Relaxed point defects in AgAlZn6Te2S6 (Pmn21)

Each is one defect in a periodic cell, named by the atoms that it adds and removes. Nearby atoms may have rearranged, and its site needn't be the most stable one. Unless it was free, the lattice is the bulk crystal's, which may come from another functional.

One S vacancy (Ag4Al4S23Te8Zn24, charge +2), relaxed in r2SCAN:
63
Lattice="-7.9368 0 6.4617 -7.9368 0 -6.4617 0 -13.7896 0" pbc="T T T"
S -6.078 -11.395 -3.888
S -9.815 -11.345 -3.909
Te -7.832 -7.917 -3.933
S -10.032 -4.574 -3.888
Te -8.021 -1.047 -3.811
Al -7.969 -12.296 -3.043
Zn -9.971 -9.199 -3.013
Zn -10.109 -2.419 -2.957
Zn -5.821 -9.266 -2.938
Zn -8.478 -5.765 -2.782
Zn -5.814 -1.722 -2.778
S -7.936 -12.375 -0.783
S -9.899 -9.189 -0.664
Te -3.996 -5.839 -0.7
S -13.79 -2.315 -0.722
Te -3.969 -12.687 -0.553
S -13.886 -9.188 -0.646
S -5.945 -9.184 -0.623
S -1.982 -9.176 -0.637
Te -11.878 -5.865 -0.614
S -7.97 -5.673 -0.583
S -10.038 -2.394 -0.637
S -2.108 -2.381 -0.622
S -5.835 -2.329 -0.593
Te -11.912 -12.692 -0.521
Zn -14.009 -4.534 -0.428
Zn -7.932 -8.045 -0.001
Ag -7.982 -0.982 -0.022
Zn -14.047 -11.362 0.222
Zn -9.762 -11.37 0.215
Zn -6.109 -11.368 0.219
Zn -1.827 -11.358 0.212
Zn -11.892 -8.339 0.217
Zn -6.07 -4.532 0.178
Zn -1.928 -4.538 0.221
Al -11.906 -1.419 0.173
Al -3.944 -1.384 0.243
Zn -3.967 -8.274 0.258
Zn -9.824 -4.524 0.264
S -11.896 -1.529 2.445
S -5.929 -4.59 2.544
S -3.942 -1.341 2.495
S -9.813 -11.481 2.561
S -6.077 -11.404 2.561
S -11.837 -8.285 2.568
S -3.944 -8.141 2.593
Te -7.917 -8.005 2.592
S -9.858 -4.589 2.59
Te -7.961 -1.099 2.694
Ag -11.94 -12.839 3.175
Ag -3.963 -12.685 3.209
Zn -4.03 -5.859 3.185
Zn -11.274 -6.217 3.32
Al -7.925 -12.365 3.429
Zn -7.884 -5.549 3.393
Zn -5.799 -2.367 3.363
Zn -9.959 -9.372 3.49
Zn -5.809 -9.264 3.473
Zn -10.051 -2.426 3.519
S -7.935 -12.37 5.693
S -8.006 -5.657 5.769
Zn -7.933 -7.992 6.365
Ag -7.951 -1.003 6.373

One S vacancy (Ag4Al4S23Te8Zn24, charge -2), loosely relaxed in r2SCAN:
63
Lattice="-7.9368 0 6.4617 -7.9368 0 -6.4617 0 -13.7896 0" pbc="T T T"
Zn -7.937 -7.986 -6.441
Te -7.944 -1.28 -3.997
S -9.753 -11.502 -3.889
S -6.14 -11.512 -3.877
S -9.94 -4.658 -3.923
S -5.936 -4.657 -3.922
Te -7.938 -8.019 -3.836
Ag -4.06 -12.844 -3.153
Ag -11.808 -12.848 -3.134
Zn -10.024 -9.377 -2.979
Zn -5.853 -9.382 -2.979
Zn -7.938 -5.551 -3.028
Zn -10.032 -2.468 -3.007
Zn -5.846 -2.465 -3.009
Al -7.955 -12.617 -2.852
S -13.718 -2.394 -0.795
S -2.155 -2.387 -0.787
Te -11.898 -5.865 -0.663
Te -3.977 -5.86 -0.665
S -7.936 -5.652 -0.675
S -9.983 -2.357 -0.672
S -5.897 -2.352 -0.675
S -13.893 -9.187 -0.573
S -9.891 -9.221 -0.63
S -5.981 -9.214 -0.631
S -1.984 -9.182 -0.58
Ag -7.954 -13.357 -0.453
Te -11.676 -12.632 -0.408
Te -4.194 -12.639 -0.426
Zn -7.938 -7.98 -0.062
Al -11.872 -1.403 0.12
Al -4.007 -1.403 0.122
Zn -13.957 -11.434 0.241
Zn -1.924 -11.427 0.232
Zn -13.986 -4.534 0.183
Zn -9.817 -4.515 0.179
Zn -6.058 -4.51 0.178
Zn -1.888 -4.531 0.183
Zn -11.865 -8.319 0.259
Zn -4.009 -8.313 0.258
Zn -6.68 -11.259 0.502
Zn -9.129 -11.23 0.513
S -11.953 -1.457 2.412
S -3.921 -1.452 2.412
Te -7.941 -0.99 2.376
S -9.924 -4.618 2.54
S -5.952 -4.619 2.539
S -11.916 -8.194 2.609
S -3.963 -8.19 2.611
Te -7.936 -7.993 2.598
S -9.879 -11.429 2.807
S -5.984 -11.429 2.819
Zn -11.905 -5.86 3.16
Zn -3.97 -5.858 3.161
Zn -10.028 -2.372 3.305
Zn -5.847 -2.373 3.297
Zn -7.938 -5.537 3.431
Al -7.933 -12.342 3.509
Zn -10.035 -9.251 3.552
Zn -5.839 -9.251 3.559
S -7.942 -12.409 5.764
S -7.938 -5.66 5.793
Ag -7.931 -1.11 6.212

One S vacancy (Ag4Al4S23Te8Zn24, charge +1, atomic moments summing to 0.4 μB), relaxed in r2SCAN:
63
Lattice="-7.9368 0 6.4617 -7.9368 0 -6.4617 0 -13.7896 0" pbc="T T T"
S -6.079 -11.399 -3.896
S -9.813 -11.345 -3.91
Te -7.852 -7.902 -3.918
S -10.003 -4.59 -3.898
Te -8.032 -1.056 -3.826
Al -7.964 -12.308 -3.047
Zn -9.974 -9.176 -3.02
Zn -5.835 -9.249 -2.974
Zn -8.078 -5.509 -3.034
Zn -10.124 -2.433 -2.984
Zn -5.859 -1.977 -2.887
S -7.936 -12.382 -0.783
S -13.888 -9.191 -0.661
S -9.901 -9.177 -0.676
S -1.984 -9.183 -0.657
Te -4.024 -5.829 -0.709
S -7.955 -5.646 -0.705
S -13.792 -2.428 -0.651
S -10.051 -2.384 -0.654
Te -3.97 -12.7 -0.56
S -5.945 -9.187 -0.646
Te -11.993 -5.797 -0.564
S -5.848 -2.362 -0.637
S -2.12 -2.398 -0.642
Te -11.909 -12.71 -0.534
Zn -7.929 -7.983 -0.067
Ag -7.975 -1.006 -0.021
Zn -14.041 -11.362 0.212
Zn -9.768 -11.36 0.199
Zn -6.109 -11.366 0.215
Zn -1.831 -11.358 0.202
Zn -11.89 -8.273 0.182
Zn -9.836 -4.561 0.186
Zn -1.921 -4.574 0.214
Zn -6.113 -4.544 0.203
Al -11.938 -1.452 0.176
Al -3.964 -1.417 0.224
Zn -3.966 -8.266 0.251
Zn -14.112 -4.542 0.397
S -11.849 -8.252 2.549
S -9.826 -4.598 2.546
S -5.935 -4.601 2.547
S -11.901 -1.5 2.455
S -3.984 -1.371 2.487
S -9.798 -11.459 2.552
S -6.077 -11.407 2.56
S -3.949 -8.115 2.594
Te -7.911 -7.973 2.561
Te -7.945 -1.119 2.699
Ag -11.925 -12.811 3.162
Ag -3.961 -12.709 3.196
Zn -4.012 -5.817 3.242
Zn -11.329 -6.151 3.286
Al -7.925 -12.376 3.423
Zn -9.964 -9.326 3.462
Zn -5.819 -9.252 3.459
Zn -7.865 -5.535 3.468
Zn -10.056 -2.449 3.491
Zn -5.801 -2.433 3.453
S -7.934 -12.379 5.69
S -7.964 -5.659 5.812
Zn -7.936 -7.985 6.384
Ag -7.923 -1.035 6.352

One S vacancy (Ag4Al4S23Te8Zn24, charge -1, atomic moments summing to 0.5 μB), relaxed in r2SCAN:
63
Lattice="-7.9368 0 6.4617 -7.9368 0 -6.4617 0 -13.7896 0" pbc="T T T"
Zn -7.936 -7.989 -6.449
S -9.936 -4.644 -3.917
S -5.937 -4.646 -3.916
Te -7.94 -1.212 -3.878
S -9.775 -11.477 -3.847
S -6.111 -11.484 -3.833
Te -7.937 -8.001 -3.843
Ag -11.897 -12.806 -3.166
Ag -3.969 -12.805 -3.192
Zn -10.028 -9.316 -2.973
Zn -5.849 -9.318 -2.971
Zn -7.937 -5.539 -3.018
Zn -10.064 -2.475 -2.997
Zn -5.81 -2.476 -2.997
Al -7.949 -12.524 -2.898
S -13.736 -2.381 -0.761
S -2.133 -2.378 -0.756
Te -11.894 -5.873 -0.659
Te -3.98 -5.87 -0.66
S -7.935 -5.646 -0.666
S -9.981 -2.343 -0.662
S -5.892 -2.34 -0.663
S -13.892 -9.212 -0.591
S -9.867 -9.248 -0.622
S -6.006 -9.245 -0.621
S -1.983 -9.208 -0.592
Te -4.153 -12.648 -0.455
Ag -7.947 -13.473 -0.446
Te -11.731 -12.647 -0.434
Zn -7.936 -7.964 -0.056
Al -11.877 -1.419 0.144
Al -3.995 -1.415 0.142
Zn -13.978 -4.539 0.188
Zn -9.819 -4.517 0.191
Zn -6.054 -4.513 0.191
Zn -1.894 -4.539 0.187
Zn -13.995 -11.425 0.271
Zn -9.264 -11.366 0.349
Zn -1.894 -11.425 0.257
Zn -11.866 -8.331 0.259
Zn -4.009 -8.328 0.258
Zn -6.606 -11.368 0.352
S -11.941 -1.435 2.431
S -3.93 -1.427 2.429
Te -7.94 -1.014 2.403
S -11.903 -8.186 2.608
S -3.973 -8.181 2.609
Te -7.936 -7.976 2.592
S -9.919 -4.613 2.551
S -5.955 -4.61 2.552
S -9.812 -11.417 2.695
S -6.053 -11.418 2.7
Zn -11.899 -5.847 3.166
Zn -3.974 -5.843 3.168
Zn -10.03 -2.384 3.33
Zn -5.841 -2.379 3.325
Zn -7.936 -5.532 3.45
Al -7.934 -12.372 3.502
Zn -10.018 -9.253 3.526
Zn -5.854 -9.254 3.527
S -7.939 -12.431 5.762
S -7.937 -5.659 5.808
Ag -7.93 -1.111 6.325

One Te vacancy (Ag4Al4S24Te7Zn24, charge +2), loosely relaxed in r2SCAN:
63
Lattice="-7.9368 0 6.4617 -7.9368 0 -6.4617 0 -13.7896 0" pbc="T T T"
S -9.742 -11.358 -3.942
S -6.135 -11.36 -3.937
S -9.911 -4.654 -3.895
S -5.968 -4.654 -3.895
Te -7.939 -1.097 -3.772
Zn -11.911 -5.8 -3.222
Zn -3.967 -5.798 -3.219
Al -7.94 -12.372 -2.995
Zn -10.082 -2.43 -3.015
Zn -5.79 -2.431 -3.015
Zn -7.939 -5.109 -2.856
Zn -10.396 -9.508 -2.837
Zn -5.478 -9.51 -2.836
S -7.939 -12.383 -0.742
S -13.899 -9.159 -0.656
S -1.979 -9.158 -0.656
S -13.773 -2.387 -0.663
S -10.047 -2.395 -0.666
S -5.83 -2.394 -0.666
S -2.103 -2.387 -0.662
Te -11.908 -12.688 -0.551
S -9.916 -9.181 -0.642
S -5.961 -9.185 -0.642
Te -11.893 -5.834 -0.63
Te -3.989 -5.837 -0.626
S -7.94 -5.649 -0.644
Te -3.975 -12.688 -0.55
Zn -7.937 -7.96 -0.072
Ag -7.937 -1.054 -0.048
Zn -14.042 -11.36 0.155
Zn -9.776 -11.386 0.239
Zn -6.102 -11.389 0.242
Zn -1.837 -11.361 0.152
Zn -11.914 -8.251 0.244
Zn -3.964 -8.254 0.25
Zn -13.974 -4.54 0.212
Zn -1.908 -4.54 0.212
Al -11.911 -1.439 0.198
Al -3.966 -1.44 0.198
Zn -9.829 -4.533 0.261
Zn -6.051 -4.532 0.262
S -11.911 -1.396 2.469
S -3.962 -1.396 2.469
S -9.807 -11.402 2.575
S -6.07 -11.401 2.579
S -11.932 -8.131 2.59
S -3.95 -8.134 2.594
Te -7.944 -7.919 2.564
S -9.944 -4.613 2.594
S -5.933 -4.611 2.595
Te -7.941 -1.097 2.683
Ag -11.944 -12.73 3.174
Ag -3.925 -12.729 3.173
Al -7.939 -12.371 3.429
Zn -10.011 -9.245 3.431
Zn -5.875 -9.243 3.433
Zn -7.938 -5.458 3.463
Zn -10.077 -2.425 3.45
Zn -5.797 -2.422 3.45
S -7.938 -12.395 5.697
S -7.941 -5.639 5.83
Zn -7.938 -7.945 5.863
Ag -7.935 -1.047 6.418

One Te vacancy (Ag4Al4S24Te7Zn24, charge -2), loosely relaxed in r2SCAN:
63
Lattice="-7.9368 0 6.4617 -7.9368 0 -6.4617 0 -13.7896 0" pbc="T T T"
Ag -7.941 -0.904 -4.234
S -9.875 -11.293 -3.953
S -6.009 -11.299 -3.949
Te -7.941 -8.006 -3.924
S -9.939 -4.715 -3.945
S -5.935 -4.708 -3.945
Al -7.944 -12.408 -3.328
Zn -7.935 -5.582 -3.061
Zn -10.069 -9.197 -3.026
Zn -5.813 -9.202 -3.03
Zn -9.335 -2.619 -2.995
Zn -6.47 -2.575 -3.014
S -7.938 -12.352 -0.944
S -13.889 -9.163 -0.706
S -9.92 -9.174 -0.678
S -5.955 -9.174 -0.681
S -1.988 -9.164 -0.708
Te -11.89 -5.807 -0.693
Te -3.975 -5.801 -0.694
S -7.942 -5.658 -0.685
S -10.002 -2.358 -0.679
S -5.862 -2.361 -0.676
Te -11.911 -12.727 -0.587
Te -3.976 -12.72 -0.59
S -13.832 -2.334 -0.646
S -2.048 -2.328 -0.65
Zn -7.936 -7.976 -0.071
Ag -7.927 -0.922 -0.029
Zn -9.748 -11.404 0.132
Zn -6.13 -11.398 0.134
Zn -14.051 -11.357 0.177
Zn -1.83 -11.36 0.173
Zn -11.906 -8.247 0.184
Zn -3.968 -8.246 0.185
Zn -13.996 -4.508 0.18
Zn -9.8 -4.507 0.208
Zn -6.073 -4.512 0.202
Zn -1.879 -4.495 0.181
Al -11.933 -1.48 0.204
Al -3.943 -1.471 0.215
S -9.796 -11.414 2.52
S -6.083 -11.412 2.523
S -11.88 -8.11 2.532
S -4 -8.107 2.532
Te -7.94 -7.935 2.549
S -12.129 -1.533 2.465
S -3.757 -1.527 2.469
S -9.915 -4.565 2.56
S -5.961 -4.561 2.553
Te -7.942 -1.089 2.708
Ag -11.938 -12.859 3.105
Ag -3.936 -12.858 3.106
Zn -11.876 -5.798 3.136
Zn -4.003 -5.796 3.138
Zn -10.029 -9.249 3.406
Zn -5.848 -9.248 3.407
Zn -7.935 -5.477 3.439
Al -7.939 -12.348 3.456
Zn -10.182 -2.367 3.473
Zn -5.691 -2.364 3.474
S -7.939 -12.413 5.708
S -7.941 -5.65 5.777
Zn -7.939 -7.973 6.383

One Te vacancy (Ag4Al4S24Te7Zn24, charge +1, atomic moments summing to 0.6 μB), relaxed in r2SCAN:
63
Lattice="-7.9368 0 6.4617 -7.9368 0 -6.4617 0 -13.7896 0" pbc="T T T"
S -9.732 -11.379 -3.957
S -6.146 -11.38 -3.954
S -9.928 -4.645 -3.895
S -5.951 -4.645 -3.893
Te -7.939 -1.106 -3.768
Al -7.939 -12.377 -2.995
Zn -10.087 -2.435 -3.017
Zn -5.787 -2.435 -3.017
Zn -10.486 -9.579 -2.819
Zn -5.384 -9.578 -2.816
Zn -7.939 -5.015 -2.839
S -7.937 -12.393 -0.741
S -9.943 -9.201 -0.663
S -5.94 -9.194 -0.662
S -7.94 -5.614 -0.657
S -13.765 -2.375 -0.666
S -10.054 -2.397 -0.667
S -5.823 -2.399 -0.668
S -2.114 -2.375 -0.663
S -13.866 -9.182 -0.614
S -2.014 -9.181 -0.622
Te -11.896 -5.837 -0.623
Te -3.986 -5.838 -0.627
Te -11.904 -12.705 -0.549
Te -3.981 -12.703 -0.543
Ag -7.935 -1.071 -0.059
Zn -7.94 -7.965 -0.047
Zn -14.038 -11.366 0.145
Zn -1.838 -11.364 0.141
Zn -9.779 -11.369 0.226
Zn -6.1 -11.361 0.228
Zn -13.974 -4.53 0.216
Zn -1.908 -4.533 0.215
Al -11.907 -1.436 0.2
Al -3.972 -1.436 0.2
Zn -11.902 -8.264 0.252
Zn -3.976 -8.265 0.252
Zn -9.82 -4.541 0.258
Zn -6.057 -4.544 0.257
S -11.91 -1.384 2.472
S -3.965 -1.385 2.472
S -9.805 -11.396 2.567
S -6.072 -11.395 2.571
S -11.922 -8.127 2.588
S -3.957 -8.132 2.592
S -9.93 -4.598 2.597
S -5.948 -4.599 2.596
Te -7.937 -7.93 2.654
Te -7.94 -1.089 2.681
Ag -11.952 -12.703 3.178
Ag -3.918 -12.705 3.174
Zn -11.889 -5.802 3.237
Zn -3.988 -5.803 3.239
Al -7.939 -12.36 3.422
Zn -5.8 -2.418 3.449
Zn -10.042 -9.25 3.481
Zn -5.839 -9.252 3.49
Zn -7.938 -5.448 3.499
Zn -10.077 -2.419 3.452
Zn -7.94 -7.937 5.595
S -7.937 -12.409 5.687
S -7.94 -5.582 5.857
Ag -7.936 -1.057 6.422

One Te vacancy (Ag4Al4S24Te7Zn24, charge -1, atomic moments summing to 0.5 μB), loosely relaxed in r2SCAN:
63
Lattice="-7.9368 0 6.4617 -7.9368 0 -6.4617 0 -13.7896 0" pbc="T T T"
Ag -7.933 -1.061 -4.054
S -9.826 -11.366 -3.961
S -6.049 -11.367 -3.955
Te -7.938 -7.965 -3.912
S -9.936 -4.662 -3.942
S -5.939 -4.665 -3.941
Al -7.939 -12.432 -3.212
Zn -7.938 -5.526 -3.054
Zn -9.879 -2.49 -3.078
Zn -5.989 -2.496 -3.073
Zn -10.037 -9.236 -3.049
Zn -5.838 -9.235 -3.049
S -7.936 -12.388 -0.891
S -13.892 -9.171 -0.704
S -9.92 -9.177 -0.696
S -5.956 -9.179 -0.696
S -1.983 -9.168 -0.705
Te -11.906 -5.812 -0.689
Te -3.97 -5.814 -0.688
S -7.937 -5.654 -0.694
S -10.029 -2.363 -0.718
S -5.843 -2.368 -0.716
Te -11.907 -12.706 -0.57
Te -3.973 -12.707 -0.572
S -13.841 -2.33 -0.635
S -2.038 -2.333 -0.632
Zn -7.937 -7.984 -0.073
Ag -7.934 -0.995 -0.071
Zn -9.751 -11.381 0.142
Zn -6.123 -11.381 0.146
Zn -14.069 -11.361 0.161
Zn -1.804 -11.361 0.154
Zn -11.906 -8.254 0.186
Zn -3.97 -8.255 0.187
Zn -14.004 -4.511 0.174
Zn -9.81 -4.529 0.182
Zn -6.064 -4.529 0.187
Zn -1.872 -4.514 0.173
Al -11.935 -1.461 0.165
Al -3.942 -1.461 0.17
S -9.778 -11.413 2.52
S -6.096 -11.413 2.524
S -11.894 -8.127 2.537
S -3.982 -8.126 2.537
Te -7.938 -7.94 2.546
S -9.925 -4.564 2.541
S -5.95 -4.562 2.545
S -12.002 -1.456 2.451
S -3.871 -1.454 2.456
Te -7.943 -1.082 2.673
Ag -11.91 -12.775 3.134
Ag -3.958 -12.771 3.137
Zn -11.881 -5.808 3.15
Zn -3.991 -5.807 3.151
Zn -10.025 -9.25 3.408
Zn -5.85 -9.249 3.409
Zn -7.937 -5.49 3.416
Al -7.937 -12.358 3.474
Zn -10.1 -2.39 3.494
Zn -5.781 -2.384 3.491
S -7.935 -12.473 5.726
S -7.937 -5.652 5.762
Zn -7.936 -7.97 6.39

One Te vacancy (Ag4Al4S24Te7Zn24, charge -3, atomic moments summing to 0.5 μB), loosely relaxed in r2SCAN:
63
Lattice="-7.9368 0 6.4617 -7.9368 0 -6.4617 0 -13.7896 0" pbc="T T T"
Ag -7.935 -0.932 -4.306
S -9.848 -11.281 -3.929
S -6.02 -11.281 -3.926
Te -7.937 -7.93 -3.901
S -9.978 -4.705 -3.928
S -5.899 -4.706 -3.929
Al -7.934 -12.496 -3.358
Zn -9.57 -2.409 -3.188
Zn -6.307 -2.412 -3.176
Zn -7.938 -5.469 -3.055
Zn -10.047 -9.183 -3.035
Zn -5.828 -9.182 -3.034
S -7.935 -12.397 -0.952
S -13.892 -9.177 -0.699
S -9.914 -9.181 -0.676
S -5.964 -9.181 -0.676
S -1.983 -9.177 -0.7
Te -11.895 -5.823 -0.682
Te -3.982 -5.826 -0.683
S -7.937 -5.646 -0.676
S -10.024 -2.378 -0.719
S -5.848 -2.382 -0.713
Te -11.915 -12.725 -0.581
Te -3.965 -12.728 -0.577
S -13.826 -2.335 -0.616
S -2.051 -2.337 -0.614
Zn -7.938 -7.962 -0.065
Ag -7.937 -0.995 -0.076
Zn -9.734 -11.424 0.117
Zn -6.139 -11.423 0.12
Zn -14.057 -11.371 0.213
Zn -1.818 -11.372 0.209
Zn -11.904 -8.257 0.197
Zn -3.972 -8.259 0.197
Zn -13.984 -4.504 0.217
Zn -9.807 -4.491 0.209
Zn -6.065 -4.494 0.214
Zn -1.894 -4.507 0.216
Al -11.895 -1.496 0.205
Al -3.978 -1.498 0.212
S -9.781 -11.438 2.514
S -6.09 -11.436 2.517
S -11.863 -8.129 2.545
S -4.014 -8.13 2.544
S -11.971 -1.49 2.459
S -3.901 -1.491 2.467
Te -7.939 -7.957 2.563
S -9.9 -4.573 2.57
S -5.977 -4.575 2.574
Te -7.943 -1.101 2.692
Ag -11.965 -12.824 3.113
Ag -3.899 -12.822 3.11
Zn -11.869 -5.807 3.14
Zn -4.006 -5.809 3.144
Zn -10.021 -9.288 3.411
Zn -5.854 -9.285 3.411
Al -7.936 -12.377 3.461
Zn -7.94 -5.503 3.455
Zn -10.126 -2.375 3.51
Zn -5.755 -2.373 3.508
S -7.936 -12.428 5.714
S -7.939 -5.648 5.796
Zn -7.937 -7.969 6.402

One Zn vacancy (Ag4Al4S24Te8Zn23, charge -2), loosely relaxed in r2SCAN:
63
Lattice="-7.9368 0 6.4617 -7.9368 0 -6.4617 0 -13.7896 0" pbc="T T T"
Te -7.936 -7.948 -4.128
S -9.798 -11.382 -3.897
S -6.076 -11.382 -3.89
S -9.923 -4.618 -3.876
S -5.95 -4.618 -3.874
Te -7.941 -1.093 -3.773
Al -7.938 -12.329 -3.054
Zn -9.915 -9.129 -3.04
Zn -5.956 -9.128 -3.04
Zn -7.937 -5.668 -3.021
Zn -10.07 -2.468 -3.016
Zn -5.802 -2.465 -3.022
S -7.935 -12.392 -0.776
S -9.874 -9.161 -0.668
S -6.001 -9.162 -0.669
Te -11.922 -5.848 -0.654
Te -3.949 -5.849 -0.655
S -7.935 -5.675 -0.652
S -13.728 -2.362 -0.662
S -10.024 -2.419 -0.657
S -5.848 -2.42 -0.663
S -2.144 -2.361 -0.657
S -13.785 -9.232 -0.648
S -2.087 -9.23 -0.644
Te -11.886 -12.71 -0.533
Te -3.995 -12.712 -0.535
Zn -7.936 -7.981 0.025
Ag -7.933 -1.041 -0.037
Zn -14.022 -11.308 0.198
Zn -9.76 -11.322 0.195
Zn -6.113 -11.321 0.2
Zn -1.853 -11.311 0.191
Zn -11.897 -8.327 0.221
Zn -3.978 -8.327 0.221
Zn -9.827 -4.61 0.222
Zn -6.041 -4.61 0.222
Zn -14.027 -4.544 0.226
Zn -1.843 -4.545 0.225
Al -11.867 -1.433 0.196
Al -4.007 -1.433 0.196
S -9.791 -11.394 2.548
S -11.903 -1.405 2.471
S -3.965 -1.405 2.471
S -6.081 -11.396 2.553
S -11.905 -8.136 2.576
S -3.967 -8.135 2.575
Te -7.936 -7.968 2.64
S -9.919 -4.613 2.57
S -5.952 -4.613 2.571
Te -7.941 -1.089 2.701
Ag -11.902 -12.724 3.186
Ag -3.965 -12.725 3.188
Zn -11.908 -5.829 3.179
Zn -3.963 -5.83 3.181
Al -7.937 -12.33 3.434
Zn -10.063 -9.232 3.547
Zn -5.807 -9.232 3.543
Zn -10.079 -2.456 3.455
Zn -5.794 -2.452 3.45
Zn -7.936 -5.526 3.556
S -7.934 -12.384 5.7
S -7.935 -5.517 5.823
Ag -7.933 -1.051 6.405

One Al vacancy (Ag4Al3S24Te8Zn24, charge -3), loosely relaxed in r2SCAN:
63
Lattice="-7.9368 0 6.4617 -7.9368 0 -6.4617 0 -13.7896 0" pbc="T T T"
Zn -7.936 -7.994 -6.449
Ag -7.934 -1.027 -6.334
S -9.784 -11.414 -3.928
S -6.089 -11.415 -3.924
Te -7.938 -7.973 -3.85
S -9.937 -4.619 -3.881
S -5.937 -4.619 -3.881
Te -7.942 -0.944 -3.644
Ag -11.79 -12.717 -3.314
Ag -4.078 -12.716 -3.317
Zn -10.036 -9.383 -3.059
Zn -5.837 -9.382 -3.059
Zn -9.927 -2.388 -3.077
Zn -5.946 -2.386 -3.083
Zn -7.937 -5.539 -3.02
S -7.936 -12.33 -0.773
S -13.893 -9.156 -0.661
S -9.94 -9.188 -0.669
S -5.933 -9.189 -0.67
S -1.981 -9.155 -0.659
Te -11.907 -5.828 -0.66
Te -3.967 -5.827 -0.659
S -7.937 -5.668 -0.653
S -13.771 -2.388 -0.658
S -10.044 -2.403 -0.656
S -5.829 -2.403 -0.662
S -2.104 -2.388 -0.655
Te -11.898 -12.71 -0.561
Te -3.98 -12.71 -0.561
Zn -7.936 -8.041 -0.08
Ag -7.932 -0.917 -0.106
Zn -9.681 -11.42 0.237
Zn -6.191 -11.42 0.24
Zn -11.892 -8.282 0.241
Zn -3.982 -8.281 0.241
Zn -13.994 -4.542 0.244
Zn -9.813 -4.54 0.225
Zn -6.061 -4.54 0.225
Zn -1.879 -4.542 0.244
Al -11.894 -1.42 0.198
Al -3.98 -1.42 0.199
Zn -14.015 -11.351 0.307
Zn -1.857 -11.352 0.304
S -11.921 -1.434 2.469
S -3.948 -1.434 2.47
S -9.809 -11.404 2.606
S -6.063 -11.404 2.61
S -11.9 -8.115 2.586
S -3.973 -8.115 2.586
Te -7.937 -7.962 2.569
S -9.917 -4.609 2.581
S -5.958 -4.609 2.582
Te -7.938 -1.092 2.687
Zn -11.906 -5.819 3.17
Zn -3.967 -5.819 3.17
Zn -5.791 -2.416 3.449
Al -7.937 -12.328 3.469
Zn -10.039 -9.25 3.472
Zn -5.834 -9.25 3.47
Zn -7.937 -5.529 3.473
Zn -10.08 -2.417 3.451
S -7.934 -12.364 5.713
S -7.937 -5.653 5.821

One Al vacancy (Ag4Al3S24Te8Zn24, charge -2, atomic moments summing to 0.7 μB), relaxed in r2SCAN:
63
Lattice="-7.9368 0 6.4617 -7.9368 0 -6.4617 0 -13.7896 0" pbc="T T T"
Zn -7.937 -7.989 -6.449
Ag -7.935 -1.031 -6.391
S -9.757 -11.428 -3.901
S -6.11 -11.435 -3.903
S -9.929 -4.63 -3.884
S -5.944 -4.632 -3.884
Te -7.938 -7.996 -3.847
Te -7.938 -0.969 -3.659
Zn -9.941 -2.42 -3.065
Zn -5.927 -2.422 -3.069
Zn -10.049 -9.372 -3.042
Zn -5.828 -9.376 -3.045
Zn -7.937 -5.553 -3.009
S -7.934 -12.323 -0.806
S -9.934 -9.19 -0.655
S -5.941 -9.193 -0.658
Te -11.906 -5.823 -0.653
Te -3.968 -5.823 -0.653
S -13.772 -2.374 -0.656
S -10.04 -2.401 -0.658
S -5.833 -2.402 -0.661
S -2.101 -2.375 -0.654
Te -11.898 -12.691 -0.565
Te -3.985 -12.696 -0.573
S -13.892 -9.157 -0.649
S -1.983 -9.159 -0.646
S -7.937 -5.653 -0.645
Ag -7.932 -0.906 -0.181
Zn -7.936 -8.015 -0.071
Zn -9.668 -11.41 0.239
Zn -6.201 -11.411 0.242
Zn -11.891 -8.272 0.247
Zn -3.985 -8.273 0.246
Zn -13.993 -4.54 0.243
Zn -9.813 -4.542 0.242
Zn -6.06 -4.543 0.243
Zn -1.88 -4.539 0.244
Al -11.889 -1.423 0.195
Al -3.985 -1.423 0.195
Zn -14.036 -11.332 0.313
Zn -1.853 -11.338 0.315
S -11.922 -1.442 2.467
S -3.945 -1.439 2.469
S -9.804 -11.402 2.606
S -6.064 -11.405 2.611
S -11.901 -8.124 2.593
S -3.975 -8.122 2.592
Te -7.938 -7.962 2.575
S -9.917 -4.607 2.594
S -5.957 -4.605 2.595
Te -7.939 -1.07 2.653
Ag -12.006 -12.731 3.074
Ag -3.852 -12.73 3.083
Zn -11.906 -5.821 3.177
Zn -3.967 -5.82 3.177
Zn -10.069 -2.417 3.447
Zn -5.801 -2.413 3.445
Al -7.936 -12.327 3.475
Zn -10.035 -9.245 3.483
Zn -5.838 -9.245 3.48
Zn -7.936 -5.531 3.481
S -7.941 -12.365 5.726
S -7.937 -5.649 5.831
